Relaxed point defects in Li4Mg2GeSi3Te4S8 (P1)

Each is one defect in a periodic cell, named by the atoms that it adds and removes. Nearby atoms may have rearranged, and its site needn't be the most stable one. Unless it was free, the lattice is the bulk crystal's, which may come from another functional.

One interstitial Ge atom (Ge4Li12Mg6S24Si9Te12, charge +1, atomic moments summing to 0.6 μB), loosely relaxed in r2SCAN:
67
Lattice="-8.3971 -6.4899 0.0004 -2.5108 3.2492 -12.249 3.3282 -12.9833 0.0034" pbc="T T T"
Ge -4.069 -13.27 -12.092
S -2.46 0.649 -12.097
S -4.067 -5.968 -12.021
S -6.785 -15.394 -10.257
Li -2.711 -8.979 -10.337
Ge -5.209 -6.636 -10.261
Te -7.69 -5.854 -10.277
Te -0.939 -5.853 -10.282
Li -1.076 -2.957 -10.264
S -3.489 -2.375 -10.252
Ge -3.463 -0.147 -10.323
Ge -6.807 -13.088 -10.228
S -5.132 -8.876 -10.231
Li -7.794 -3.021 -10.233
Te -2.556 -11.967 -10.049
Li 0.596 -9.361 -8.098
S -8.466 -8.798 -8.097
S -1.78 -8.739 -8.088
S -6.738 -2.209 -8.147
Li -6.086 -9.462 -8.033
Si -8.523 -6.675 -8.032
Si -1.83 -6.612 -8.034
Te -4.246 -5.813 -7.984
Li -4.385 -2.903 -8.016
Te -2.526 0.64 -8.03
Si -3.578 -13.081 -7.934
Te -5.959 -12.326 -7.764
S -7.544 -5.846 -6.376
S -0.832 -5.811 -6.379
S -2.46 -12.321 -6.341
Mg -7.77 -3.412 -6.222
Mg -2.752 -9.895 -6.125
Mg -1.049 -3.403 -6.118
S -6.733 -15.588 -5.901
S -5.038 -9.067 -5.855
S -3.351 -2.604 -5.787
S -3.123 -15.743 -4.202
Li -3.075 -13.268 -4.199
Te -5.862 -12.429 -4.168
Si -6.061 -9.888 -4.229
Si 0.648 -9.802 -4.217
S -1.395 -9.22 -4.171
Li -8.019 -6.806 -4.181
Li -1.318 -6.787 -4.218
Si -4.438 -3.405 -4.2
Te 0.908 -12.352 -4.142
S -8.104 -9.262 -4.147
Te -4.135 -5.914 -4.127
Li -4.149 -16.548 -2.191
S -2.199 -12.359 -2.083
Li -2.237 -9.927 -1.994
Te -5.06 -9.228 -2.01
Te 1.622 -9.13 -1.974
Si -5.193 -6.722 -1.973
S -7.191 -5.997 -1.981
S -0.543 -6.018 -2.021
Li -0.426 -3.615 -1.968
Te -3.315 -2.576 -1.987
Si -6.885 -13.072 -1.935
Si -0.178 -12.952 -1.945
S 0.872 -12.344 -0.26
S -3.555 -15.311 -0.224
S -5.936 -12.326 -0.228
S -4.112 -6.311 -0.224
Mg -3.563 -12.891 -0.102
Mg -1.727 -6.809 -0.031
Mg -0.143 -0.178 -0.004

S in place of one Li atom (Ge3Li11Mg6S25Si9Te12, charge +1), relaxed in r2SCAN:
66
Lattice="-8.3971 -6.4899 0.0004 -2.5108 3.2492 -12.249 3.3282 -12.9833 0.0034" pbc="T T T"
S -4.151 -5.746 -12.054
S -2.407 0.685 -12.066
S -6.164 -12.138 -12.025
Li -7.743 -2.901 -10.353
S -6.816 -15.391 -10.269
Te -2.652 -12.237 -10.294
Li -2.641 -9.304 -10.304
S -5.037 -8.805 -10.293
Ge -5.171 -6.567 -10.28
Te -7.658 -5.809 -10.347
Li -1.098 -2.915 -10.288
S -3.45 -2.331 -10.262
Ge -3.502 -0.1 -10.339
Te -1.06 -5.872 -10.241
Ge -7.024 -13.206 -10.129
S -8.414 -8.789 -8.177
S -6.748 -2.259 -8.197
Si -3.467 -13.125 -8.073
Li -6.018 -9.285 -8.091
Si -8.519 -6.661 -8.119
Te -5.871 -12.24 -8.036
Li 0.668 -9.446 -8
S -1.72 -8.797 -8.043
Si -1.847 -6.674 -7.965
Te -4.244 -5.834 -7.952
Li -4.346 -2.857 -8.031
Te -2.529 0.642 -8.035
S -7.526 -5.867 -6.461
S -2.514 -12.36 -6.374
S -0.757 -5.851 -6.387
Mg -7.635 -3.445 -6.217
Mg -0.945 -3.414 -6.164
Mg -2.656 -9.932 -6.057
S -4.956 -9.146 -5.886
S -3.21 -2.58 -5.885
S -6.583 -15.547 -5.801
S -2.988 -15.789 -4.293
Li -7.919 -6.83 -4.265
Si -4.294 -3.35 -4.26
Li -3.024 -13.388 -4.206
Si 0.771 -9.882 -4.211
Si -5.972 -9.825 -4.189
S -8.018 -9.26 -4.178
Li -1.3 -6.737 -4.188
Te -4.046 -5.886 -4.152
Te -5.803 -12.377 -4.109
Te 0.984 -12.375 -4.141
S -1.241 -9.217 -4.081
S -2.183 -12.443 -2.083
S -7.184 -6.122 -2.099
Si -0.141 -13.065 -1.956
Li -2.204 -10.01 -1.957
Te -4.89 -9.129 -2.013
Si -5.158 -6.591 -1.97
S -0.569 -5.872 -2.005
Li -0.566 -3.405 -1.994
Te -3.341 -2.604 -2.007
Si -6.916 -12.856 -1.906
Te 1.389 -8.952 -1.729
S -4.565 -15.978 -1.492
S 0.879 -12.304 -0.294
S -4.207 -5.81 -0.272
S -5.907 -12.242 -0.195
Mg -3.554 -12.862 -0.096
Mg -0.139 -0.158 -0.132
Mg -1.92 -6.58 -0.023

S in place of one Li atom (Ge3Li11Mg6S25Si9Te12, charge +3), loosely relaxed in r2SCAN:
66
Lattice="-8.3971 -6.4899 0.0004 -2.5108 3.2492 -12.249 3.3282 -12.9833 0.0034" pbc="T T T"
Mg -4.35 -3.35 -12.239
S -5.693 -12.156 -12.086
S -4.183 -5.748 -12
S -2.384 0.633 -11.916
S -7.797 -2.598 -10.796
S -6.485 -15.245 -10.61
Te -7.721 -5.968 -10.394
Te -0.926 -5.899 -10.409
Ge -6.781 -12.857 -10.338
Te -2.732 -12.345 -10.299
Li -2.758 -9.329 -10.315
Li -1.137 -2.928 -10.308
S -5.118 -8.821 -10.213
Ge -5.179 -6.592 -10.224
S -3.517 -2.351 -10.182
Ge -3.568 -0.124 -10.215
S -1.64 -8.796 -8.171
S -8.534 -8.759 -8.138
Si -1.751 -6.669 -8.107
Si -3.526 -13.203 -7.993
Li -6.134 -9.307 -8.018
Si -8.567 -6.638 -8.042
Te -4.139 -5.82 -7.972
Li -4.409 -2.891 -7.952
Te -5.94 -12.373 -7.95
Li 0.743 -9.35 -7.945
S -6.777 -2.317 -7.942
Te -2.565 0.705 -7.926
S -7.449 -5.854 -6.463
S -0.766 -5.831 -6.463
S -2.452 -12.293 -6.446
Mg -2.698 -9.855 -6.168
Mg -1.065 -3.424 -6.137
Mg -7.713 -3.446 -5.982
S -5.014 -9.068 -5.857
S -6.645 -15.537 -5.799
S -3.325 -2.548 -5.754
Li -8.134 -6.866 -4.362
Li -2.93 -13.265 -4.218
Te 0.865 -12.321 -4.153
Si -6.055 -9.854 -4.221
Si 0.671 -9.789 -4.172
S -8.101 -9.289 -4.173
S -1.371 -9.203 -4.172
Li -1.163 -6.784 -4.238
Te -5.799 -12.378 -4.12
Te -4.057 -5.849 -4.077
Si -4.347 -3.316 -4.099
S -3.049 -15.718 -4.016
S -7.394 -5.993 -2.177
Si -5.403 -6.667 -2.127
S -2.198 -12.395 -2.025
Li -2.153 -9.938 -1.957
Te -5.08 -9.147 -1.951
S -0.545 -5.953 -1.993
Li -3.97 -16.488 -1.898
Si -6.899 -13.048 -1.895
Si -0.181 -13.024 -1.921
Te 1.666 -9.107 -1.919
Li -0.366 -3.532 -1.913
Te -3.202 -2.57 -1.93
S -4.384 -5.625 -0.501
S -5.896 -12.335 -0.203
S 0.849 -12.318 -0.233
Mg -0.263 -0.306 -0.228
Mg -3.541 -13.002 -0.044

S in place of one Li atom (Ge3Li11Mg6S25Si9Te12, charge -1), loosely relaxed in r2SCAN:
66
Lattice="-8.3971 -6.4899 0.0004 -2.5108 3.2492 -12.249 3.3282 -12.9833 0.0034" pbc="T T T"
S -4.091 -5.737 -12.051
S -2.426 0.669 -12.042
S -5.597 -12.075 -11.185
Li -2.776 -9.407 -10.39
S -5.145 -8.827 -10.44
Ge -5.187 -6.605 -10.35
Te -2.609 -12.356 -10.341
Te -1.049 -5.908 -10.318
Te -7.674 -5.817 -10.329
Li -1.022 -2.959 -10.297
Li -7.785 -2.905 -10.312
S -3.386 -2.395 -10.266
Ge -3.463 -0.156 -10.284
S -6.855 -15.457 -10.188
Ge -7.017 -13.254 -9.942
Li -6.026 -9.469 -8.2
S -1.805 -8.811 -8.165
Si -3.492 -13.154 -8.074
Li 0.548 -9.568 -8.05
S -8.388 -8.791 -8.135
Si -8.464 -6.657 -8.068
Si -1.897 -6.68 -8.071
Li -4.386 -2.953 -8.095
S -6.757 -2.299 -8.149
Te -4.29 -5.885 -8.009
Te -2.486 0.574 -7.991
Te -5.909 -12.398 -7.763
S -0.832 -5.856 -6.46
S -2.458 -12.345 -6.434
S -7.486 -5.838 -6.409
Mg -2.746 -9.926 -6.173
Mg -1.006 -3.413 -6.158
Mg -7.724 -3.396 -6.138
S -6.712 -15.575 -5.974
S -5.031 -9.117 -5.947
S -3.307 -2.633 -5.935
Si 0.659 -9.752 -4.27
S -1.392 -9.168 -4.273
S -3.061 -15.7 -4.205
Li -2.995 -13.281 -4.215
Te 0.95 -12.285 -4.188
Si -5.999 -9.824 -4.225
S -8.053 -9.253 -4.178
Li -8.003 -6.785 -4.202
Li -1.381 -6.732 -4.229
Si -4.366 -3.288 -4.235
Te -5.818 -12.35 -4.085
Te -4.135 -5.829 -4.133
S -2.129 -12.267 -2.141
Te 1.696 -9.092 -2.092
Te -3.25 -2.543 -2.064
Si -0.137 -12.992 -2.012
Li -2.022 -9.863 -2.022
Te -4.902 -9.107 -2.047
S -7.253 -6.033 -2.036
S -0.576 -5.942 -2.039
Li -0.501 -3.48 -1.974
Si -6.939 -13.072 -1.927
Si -5.232 -6.565 -1.946
S -3.477 -15.467 -0.927
Mg -3.6 -13.109 -0.313
S 0.854 -12.344 -0.282
S -5.935 -12.348 -0.241
S -4.228 -5.851 -0.244
Mg -0.172 -0.163 -0.071
Mg -1.904 -6.588 -0.04

S in place of one Li atom (Ge3Li11Mg6S25Si9Te12, charge -3), loosely relaxed in r2SCAN:
66
Lattice="-8.3971 -6.4899 0.0004 -2.5108 3.2492 -12.249 3.3282 -12.9833 0.0034" pbc="T T T"
S -2.451 0.569 -12.194
S -5.776 -12.199 -10.68
S -5.1 -8.825 -10.462
Ge -5.183 -6.606 -10.48
Li -2.712 -9.353 -10.381
Te -1.078 -5.954 -10.361
Li -7.84 -2.478 -10.41
Ge -3.451 -0.176 -10.384
S -6.85 -15.662 -10.315
Te -2.596 -12.346 -10.3
Te -7.614 -5.68 -10.321
Li -1.019 -3.108 -10.301
S -3.399 -2.433 -10.307
Ge -7.16 -13.517 -9.286
Li 0.524 -9.609 -8.176
S -8.253 -8.777 -8.183
Li -5.762 -9.001 -8.081
S -1.86 -8.817 -8.119
Si -1.906 -6.668 -8.142
Si -8.423 -6.648 -8.134
Te -4.352 -5.918 -8.089
Li -4.469 -2.953 -8.144
S -6.813 -2.169 -8.136
Te -2.44 0.512 -8.07
Si -3.337 -13.015 -7.919
Te -5.367 -11.723 -7.544
S -0.863 -5.86 -6.485
S -2.063 -12.398 -6.354
S -7.551 -5.802 -6.418
Mg -0.975 -3.432 -6.262
Mg -4.438 -16.334 -6.179
Mg -2.902 -10.068 -6.223
S -6.777 -15.591 -6.03
S -3.293 -2.651 -6.003
S -4.985 -8.807 -5.669
Li -2.991 -13.294 -4.256
Si 0.631 -9.738 -4.287
S -1.441 -9.227 -4.286
Li -8.067 -6.802 -4.254
Li -1.345 -6.785 -4.279
Si -4.367 -3.289 -4.302
S -3.063 -15.716 -4.243
Te -5.846 -12.345 -4.166
Te 0.92 -12.283 -4.177
Si -6.052 -9.78 -4.169
S -8.127 -9.256 -4.213
Te -4.09 -5.813 -4.182
Te 1.815 -9.075 -2.155
S -2.212 -12.429 -2.08
Li -2.269 -10.001 -2.114
S -7.247 -6.029 -2.139
S -0.541 -5.994 -2.072
Li -0.618 -3.554 -2.065
Te -3.309 -2.56 -2.114
Si -0.17 -13.016 -2.011
Te -5.018 -9.109 -1.959
Si -5.231 -6.558 -2.012
Si -6.872 -13.05 -1.936
S -3.655 -15.718 -0.457
S 0.867 -12.376 -0.32
S -4.192 -5.821 -0.338
S -5.881 -12.365 -0.221
Mg -3.601 -13.346 -0.149
Mg -1.889 -6.619 -0.095
Mg -0.131 -0.218 -0.141
S -1.671 -9.019 0

S in place of one Li atom (Ge3Li11Mg6S25Si9Te12, charge +2, atomic moments summing to 0.6 μB), loosely relaxed in r2SCAN:
66
Lattice="-8.3971 -6.4899 0.0004 -2.5108 3.2492 -12.249 3.3282 -12.9833 0.0034" pbc="T T T"
Mg -4.38 -3.336 -12.226
S -5.716 -12.175 -12.119
S -4.194 -5.739 -12.022
S -2.374 0.611 -11.989
S -7.862 -2.655 -10.762
S -6.546 -15.264 -10.632
Ge -6.779 -12.884 -10.363
Te -7.682 -5.954 -10.352
Te -0.928 -5.897 -10.374
Te -2.664 -12.342 -10.257
Li -2.738 -9.408 -10.288
Li -1.114 -2.934 -10.313
S -5.097 -8.844 -10.232
Ge -5.129 -6.619 -10.239
S -3.484 -2.355 -10.193
Ge -3.515 -0.119 -10.243
S -1.636 -8.793 -8.152
S -8.481 -8.763 -8.149
Si -1.739 -6.667 -8.079
Si -3.472 -13.176 -7.979
Te -5.91 -12.384 -7.993
Li -6.096 -9.392 -8.036
Si -8.556 -6.644 -8.02
Te -4.14 -5.836 -7.982
Li -4.407 -2.915 -7.987
Te -2.532 0.713 -7.969
Li 0.738 -9.383 -7.94
S -6.748 -2.3 -7.922
S -2.493 -12.283 -6.365
S -7.459 -5.841 -6.435
S -0.785 -5.826 -6.423
Mg -2.697 -9.857 -6.149
Mg -1.048 -3.408 -6.149
Mg -4.388 -16.402 -5.981
S -5.011 -9.068 -5.867
S -6.665 -15.557 -5.791
S -3.325 -2.583 -5.827
Li -8.163 -6.843 -4.337
Li -2.984 -13.248 -4.177
Si -6.05 -9.842 -4.227
Si 0.657 -9.801 -4.154
S -8.098 -9.268 -4.174
S -1.381 -9.188 -4.155
Li -1.198 -6.775 -4.209
Te -5.816 -12.365 -4.107
Te 0.851 -12.33 -4.129
Te -4.056 -5.833 -4.086
Si -4.322 -3.282 -4.13
S -3.036 -15.704 -4.032
S -7.388 -5.979 -2.171
Si -5.389 -6.633 -2.126
S -2.198 -12.382 -2.008
Li -2.174 -9.94 -1.962
Te -5.066 -9.113 -1.979
S -0.556 -5.956 -1.976
Li -0.447 -3.53 -1.952
Te -3.239 -2.539 -1.966
Li -3.993 -16.47 -1.933
Si -6.898 -13.035 -1.9
Si -0.169 -13 -1.914
Te 1.658 -9.081 -1.934
S -4.418 -5.624 -0.446
S -5.888 -12.311 -0.208
S 0.847 -12.319 -0.205
Mg -0.282 -0.323 -0.247
Mg -3.548 -13.022 -0.056

S in place of one Li atom (Ge3Li11Mg6S25Si9Te12, charge -2, atomic moments summing to 0.6 μB), loosely relaxed in r2SCAN:
66
Lattice="-8.3971 -6.4899 0.0004 -2.5108 3.2492 -12.249 3.3282 -12.9833 0.0034" pbc="T T T"
S -4.227 -5.763 -12.179
S -2.459 0.613 -12.108
S -5.741 -12.133 -10.906
Li -2.741 -9.357 -10.39
S -5.119 -8.834 -10.432
Ge -5.2 -6.61 -10.397
Te -1.204 -5.853 -10.41
Te -2.633 -12.332 -10.33
Te -7.65 -5.729 -10.319
Li -1.043 -3.002 -10.298
Li -7.734 -2.711 -10.328
S -3.41 -2.409 -10.29
Ge -3.49 -0.163 -10.328
S -6.78 -15.602 -10.235
Ge -7.184 -13.393 -9.663
Li -5.961 -9.442 -8.178
S -8.342 -8.771 -8.172
S -1.794 -8.776 -8.164
Li 0.553 -9.611 -8.123
Si -8.456 -6.637 -8.095
Si -1.904 -6.631 -8.14
Li -4.39 -2.981 -8.117
S -6.719 -2.237 -8.11
Si -3.432 -13.082 -7.993
Te -4.336 -5.899 -8.032
Te -2.489 0.535 -8.025
Te -5.75 -12.269 -7.61
S -0.828 -5.841 -6.502
S -2.301 -12.314 -6.386
S -7.533 -5.822 -6.397
Mg -2.716 -9.907 -6.169
Mg -7.731 -3.371 -6.152
Mg -0.993 -3.411 -6.221
S -6.734 -15.576 -6.016
S -3.296 -2.628 -5.967
S -4.994 -9.043 -5.906
Si 0.68 -9.718 -4.27
Li -1.327 -6.708 -4.254
Si -4.353 -3.289 -4.267
S -3.047 -15.71 -4.21
Li -2.99 -13.286 -4.227
Te 0.925 -12.264 -4.179
Si -6.008 -9.806 -4.239
S -8.072 -9.254 -4.22
S -1.378 -9.149 -4.238
Li -8.061 -6.791 -4.217
Te -4.111 -5.824 -4.161
Te -5.824 -12.342 -4.096
S -2.159 -12.361 -2.1
Li -2.191 -9.953 -2.081
Te 1.819 -9.081 -2.121
S -7.25 -6.043 -2.082
Te -3.26 -2.559 -2.085
Si -0.137 -13.01 -2.007
Te -4.956 -9.101 -2.042
Si -5.227 -6.553 -1.983
S -0.539 -5.97 -2.034
Li -0.533 -3.513 -2.026
Si -6.886 -13.059 -1.906
S -3.544 -15.58 -0.679
S 0.88 -12.363 -0.299
S -4.209 -5.816 -0.301
Mg -3.593 -13.216 -0.217
S -5.896 -12.335 -0.211
Mg -1.906 -6.606 -0.066
Mg -0.129 -0.199 -0.083

S in place of one Mg atom (Ge3Li12Mg5S25Si9Te12, charge +2), relaxed in r2SCAN:
66
Lattice="-8.3971 -6.4899 0.0004 -2.5108 3.2492 -12.249 3.3282 -12.9833 0.0034" pbc="T T T"
S -2.807 0.837 -12.092
S -5.796 -12.245 -11.962
S -4.091 -5.786 -12.047
Te -7.705 -5.726 -10.356
Li -7.746 -2.756 -10.393
Te -2.807 -12.311 -10.311
S -5.135 -8.782 -10.256
Ge -5.226 -6.552 -10.334
Te -1.023 -5.796 -10.327
Li -1.027 -2.842 -10.327
S -3.399 -2.252 -10.279
Ge -6.912 -12.979 -10.216
Li -2.818 -9.416 -10.143
Ge -3.671 -0.063 -10.104
S -6.724 -15.145 -9.967
S -8.458 -8.704 -8.168
S -1.787 -8.739 -8.077
Si -8.52 -6.583 -8.114
Si -1.862 -6.613 -8.082
Li -4.401 -2.84 -8.082
S -6.791 -2.239 -8.129
Si -3.563 -13.111 -8.006
Li -6.068 -9.167 -8.03
Te -4.266 -5.765 -8.029
Te -2.51 0.804 -7.966
Te -5.953 -12.212 -7.878
Li 0.584 -9.231 -7.922
S -7.507 -5.797 -6.463
S -0.812 -5.799 -6.453
S -2.451 -12.307 -6.426
Mg -1.009 -3.36 -6.191
Mg -2.679 -9.886 -6.079
Mg -7.716 -3.379 -6.147
S -3.295 -2.532 -5.922
S -6.667 -15.539 -5.809
S -4.983 -9.09 -5.836
Li -7.883 -6.835 -4.308
Te -3.994 -5.886 -4.269
Si -4.323 -3.349 -4.297
S -3.027 -15.742 -4.181
Li -2.974 -13.284 -4.224
Si -6.023 -9.853 -4.179
S -8.064 -9.254 -4.194
Li -1.125 -6.81 -4.239
Te -5.775 -12.384 -4.123
Te 1.024 -12.358 -4.125
Si 0.732 -9.808 -4.134
S -1.317 -9.247 -4.107
S -7.025 -5.914 -2.272
Si -0.173 -13.204 -2.085
Li -0.583 -3.559 -2.128
S -2.142 -12.461 -1.992
Te -4.967 -9.108 -1.995
Si -5.068 -6.556 -2.029
S -0.472 -5.983 -2.013
Te -3.336 -2.727 -2.03
Li -3.759 -16.51 -1.91
Si -6.825 -13.064 -1.908
Li -2.165 -9.992 -1.944
Te 1.787 -9.12 -1.934
S -4.102 -5.822 -0.325
S 0.804 -12.642 -0.193
S -5.836 -12.281 -0.242
S 2.751 -13.387 -0.017
Mg -3.546 -13.106 -0.012
Mg -1.829 -6.626 -0.044

S in place of one Mg atom (Ge3Li12Mg5S25Si9Te12, charge -2), loosely relaxed in r2SCAN:
66
Lattice="-8.3971 -6.4899 0.0004 -2.5108 3.2492 -12.249 3.3282 -12.9833 0.0034" pbc="T T T"
Mg -6.074 -9.899 -12.215
S -5.823 -12.308 -12.094
S -4.077 -5.777 -12.074
S -2.362 0.705 -12.013
Te -7.599 -5.876 -10.431
Li -1.16 -3.035 -10.442
Ge -6.814 -13.114 -10.307
Te -2.537 -12.184 -10.278
S -5.01 -8.836 -10.251
Ge -5.119 -6.597 -10.312
Te -0.928 -5.883 -10.31
S -3.453 -2.348 -10.26
S -6.755 -15.343 -10.243
Li -2.628 -9.346 -10.245
Li -7.688 -2.869 -10.177
Ge -3.405 -0.086 -10.208
S -8.474 -8.998 -8.335
Si -8.457 -6.876 -8.263
Si -3.402 -13.111 -8.084
Te -5.84 -12.279 -8.053
Li -6.06 -9.46 -8.137
S -6.73 -2.18 -8.074
Li 0.775 -9.304 -7.967
S -1.675 -8.732 -8.048
Si -1.747 -6.609 -8.024
Te -4.139 -5.773 -8.03
Li -4.434 -2.806 -8.006
Te -2.312 0.748 -7.942
S -7.298 -6.26 -6.621
S -2.461 -12.227 -6.411
S -0.792 -5.803 -6.344
S -8.541 -4.56 -6.151
Mg -0.982 -3.364 -6.166
Mg -2.713 -9.835 -6.087
S -5.034 -9.058 -5.944
S -3.253 -2.572 -5.861
S -6.874 -15.413 -5.722
Li -8.177 -6.31 -4.309
Li -2.899 -13.276 -4.237
Si -6.052 -9.74 -4.24
S -8.075 -9.11 -4.204
Li -1.369 -6.762 -4.155
S -2.965 -15.649 -4.148
Te -5.805 -12.278 -4.149
Te 0.784 -12.277 -4.065
Si 0.532 -9.719 -4.129
Te -4.105 -5.778 -4.094
Si -4.314 -3.207 -4.148
S -1.546 -9.201 -3.996
Li -3.893 -16.414 -2.065
Si -6.866 -13.008 -1.95
Te -5.065 -9.044 -2.006
S -7.248 -5.903 -2.004
S -0.506 -5.878 -2.009
Li -0.434 -3.404 -1.969
Si -0.18 -13.024 -1.866
S -2.244 -12.481 -1.927
Li -2.34 -10.043 -1.871
Te 1.658 -9.041 -1.927
Si -5.205 -6.498 -1.934
Te -3.198 -2.562 -1.939
S -5.855 -12.301 -0.249
S 0.868 -12.285 -0.202
S -4.203 -5.86 -0.207
Mg -1.87 -6.602 -0.044
Mg -0.157 -0.147 -0.015

S in place of one Mg atom (Ge3Li12Mg5S25Si9Te12, charge +1, atomic moments summing to 0.6 μB), relaxed in r2SCAN:
66
Lattice="-8.3971 -6.4899 0.0004 -2.5108 3.2492 -12.249 3.3282 -12.9833 0.0034" pbc="T T T"
S -4.075 -5.811 -12.061
S -2.876 0.792 -12.134
S -5.788 -12.227 -11.981
Li -7.677 -2.727 -10.391
Te -2.772 -12.337 -10.269
S -5.145 -8.791 -10.265
Ge -5.209 -6.559 -10.336
Te -0.971 -5.813 -10.329
Te -7.684 -5.713 -10.334
Li -1.015 -2.888 -10.314
S -3.386 -2.305 -10.273
Ge -6.858 -12.997 -10.22
Li -2.844 -9.462 -10.095
Ge -3.635 -0.106 -10.134
S -6.648 -15.159 -10.003
S -8.439 -8.706 -8.17
S -1.752 -8.733 -8.077
Si -8.505 -6.583 -8.104
Si -1.833 -6.601 -8.082
Li -4.394 -2.896 -8.085
S -6.767 -2.243 -8.093
Si -3.53 -13.11 -7.974
Li 0.621 -9.261 -7.986
Li -6.058 -9.219 -8.039
Te -4.252 -5.795 -8.033
Te -2.501 0.784 -8
Te -5.912 -12.2 -7.895
S -0.797 -5.782 -6.452
S -2.448 -12.294 -6.378
S -7.526 -5.808 -6.428
Mg -1.004 -3.35 -6.19
Mg -2.672 -9.867 -6.077
Mg -7.731 -3.39 -6.14
S -4.979 -9.084 -5.858
S -3.294 -2.523 -5.945
S -6.685 -15.558 -5.831
Te -3.973 -5.868 -4.26
Si -4.325 -3.344 -4.321
S -3.032 -15.734 -4.199
Li -3.021 -13.282 -4.223
Si -6.004 -9.822 -4.183
S -8.052 -9.224 -4.198
Li -7.89 -6.793 -4.229
Li -1.162 -6.769 -4.243
Te -5.793 -12.362 -4.122
Te 1 -12.34 -4.097
Si 0.723 -9.794 -4.139
S -1.322 -9.213 -4.103
S -7.029 -5.89 -2.192
Li -0.61 -3.547 -2.153
Si -0.23 -13.179 -2.076
Te -3.37 -2.705 -2.056
S -2.206 -12.442 -2.02
Li -2.215 -9.972 -1.962
Te -4.97 -9.077 -1.997
Te 1.791 -9.098 -1.952
Si -5.07 -6.521 -2.039
S -0.475 -5.969 -2.015
Li -3.733 -16.501 -1.917
Si -6.829 -13.046 -1.91
S -4.064 -5.826 -0.332
S -5.853 -12.265 -0.235
S 0.669 -12.697 -0.143
Mg -1.81 -6.65 -0.051
S 2.623 -13.428 -0.012
Mg -3.568 -13.097 -0.021

S in place of one Mg atom (Ge3Li12Mg5S25Si9Te12, charge -1, atomic moments summing to 0.6 μB), loosely relaxed in r2SCAN:
66
Lattice="-8.3971 -6.4899 0.0004 -2.5108 3.2492 -12.249 3.3282 -12.9833 0.0034" pbc="T T T"
Mg -2.65 3.108 -12.234
S -5.812 -12.317 -12.08
S -4.08 -5.781 -12.094
S -2.361 0.699 -12.022
Te -7.59 -5.841 -10.411
Li -1.109 -2.998 -10.433
Ge -6.833 -13.105 -10.303
Te -2.576 -12.222 -10.293
Li -2.627 -9.339 -10.28
S -5.014 -8.837 -10.275
Ge -5.105 -6.603 -10.332
Te -0.937 -5.855 -10.306
Ge -3.457 -0.104 -10.283
S -6.763 -15.335 -10.214
Li -7.69 -2.821 -10.209
S -3.431 -2.343 -10.244
S -8.443 -8.949 -8.289
Si -8.496 -6.837 -8.29
Si -3.433 -13.143 -8.07
Te -5.848 -12.277 -8.051
Li -6.026 -9.459 -8.142
S -1.69 -8.735 -8.067
Te -4.149 -5.764 -8.055
S -6.768 -2.221 -8.065
Si -1.756 -6.613 -8.03
Li -4.453 -2.8 -7.997
Te -2.399 0.685 -8.021
Li 0.748 -9.275 -7.943
S -7.332 -6.18 -6.577
S -2.463 -12.248 -6.423
S -0.8 -5.81 -6.352
Mg -1.007 -3.381 -6.16
Mg -2.723 -9.847 -6.109
S -5.028 -9.028 -5.943
S -8.552 -4.687 -5.898
S -3.268 -2.567 -5.865
S -6.844 -15.347 -5.714
Li -2.953 -13.269 -4.243
Te -5.805 -12.263 -4.162
Si -6.03 -9.732 -4.239
S -8.069 -9.111 -4.213
Li -1.389 -6.743 -4.153
S -2.971 -15.638 -4.134
Te 0.747 -12.263 -4.131
Si 0.539 -9.677 -4.142
Li -8.117 -6.564 -4.134
Te -4.119 -5.774 -4.097
Si -4.324 -3.206 -4.149
S -1.539 -9.184 -4.036
Li -3.89 -16.416 -2.055
Si -6.86 -13.009 -1.962
S -2.204 -12.474 -1.957
Te -5.045 -9.042 -2.005
S -7.23 -5.9 -1.96
S -0.499 -5.873 -2.012
Li -0.424 -3.415 -1.982
Te -3.177 -2.551 -1.963
Si -0.147 -13.026 -1.876
Li -2.315 -10.036 -1.905
Te 1.658 -9.046 -1.93
Si -5.185 -6.498 -1.923
S -5.833 -12.306 -0.269
S 0.901 -12.267 -0.23
S -4.172 -5.849 -0.209
Mg -3.541 -13.157 -0.002
Mg -1.846 -6.604 -0.045

S in place of one Si atom (Ge3Li12Mg6S25Si8Te12, charge +2), loosely relaxed in r2SCAN:
66
Lattice="-8.3971 -6.4899 0.0004 -2.5108 3.2492 -12.249 3.3282 -12.9833 0.0034" pbc="T T T"
Mg -6.089 -9.825 -12.164
S -2.281 0.694 -12.063
S -4.153 -5.827 -12.004
S -5.866 -12.239 -11.858
Te -2.731 -12.426 -10.903
Te -1.116 -5.846 -10.515
Li -2.74 -9.408 -10.396
Li -7.689 -2.701 -10.378
Ge -3.526 -0.094 -10.436
Te -7.635 -5.684 -10.294
Li -1.115 -2.867 -10.338
S -3.473 -2.328 -10.298
S -6.766 -15.309 -10.234
Ge -7.057 -13.095 -10.21
S -5.103 -8.814 -10.154
Ge -5.198 -6.579 -10.221
Si -1.84 -6.645 -8.259
S -1.713 -8.763 -8.182
S -8.52 -8.682 -8.155
S -3.618 -13.021 -8.061
Li 0.664 -9.444 -8.087
Si -8.584 -6.547 -8.106
Te -2.648 0.673 -8.067
Li -6.176 -9.373 -8.022
Li -4.256 -2.656 -7.983
S -6.77 -2.097 -8.044
Te -4.185 -5.752 -7.945
Te -6.442 -12.449 -7.665
S -0.546 -5.773 -6.735
S -2.519 -12.329 -6.489
S -7.577 -5.766 -6.434
Mg -2.705 -9.821 -6.171
Mg -0.953 -3.323 -6.148
Mg -4.42 -16.338 -6.01
S -6.738 -15.614 -5.859
S -4.995 -9.06 -5.906
S -3.245 -2.596 -5.62
Li -1.128 -6.807 -4.274
Si -5.965 -9.816 -4.208
Si 0.665 -9.845 -4.166
S -8.023 -9.257 -4.171
S -1.386 -9.249 -4.154
Li -8.05 -6.78 -4.23
Te -4.09 -5.905 -4.159
Li -2.934 -13.273 -4.096
Te -5.73 -12.356 -4.122
Te 0.824 -12.39 -4.131
S -3.016 -15.735 -4.003
Si -4.337 -3.426 -4.035
S -0.483 -5.991 -2.056
Te -4.982 -9.156 -1.97
Te 1.734 -9.119 -1.983
Si -5.18 -6.634 -1.974
S -7.205 -5.988 -2.049
Si -6.839 -13.071 -1.936
S -2.174 -12.504 -1.892
Li -2.201 -10.032 -1.933
Li -0.257 -3.566 -1.931
Li -3.894 -16.524 -1.807
Si -0.115 -13.008 -1.844
Te -3.162 -2.594 -1.718
S -4.141 -5.839 -0.349
S -5.878 -12.322 -0.238
S 0.949 -12.234 -0.235
Mg -1.844 -6.668 -0.071
Mg -0.095 -0.149 -0.03
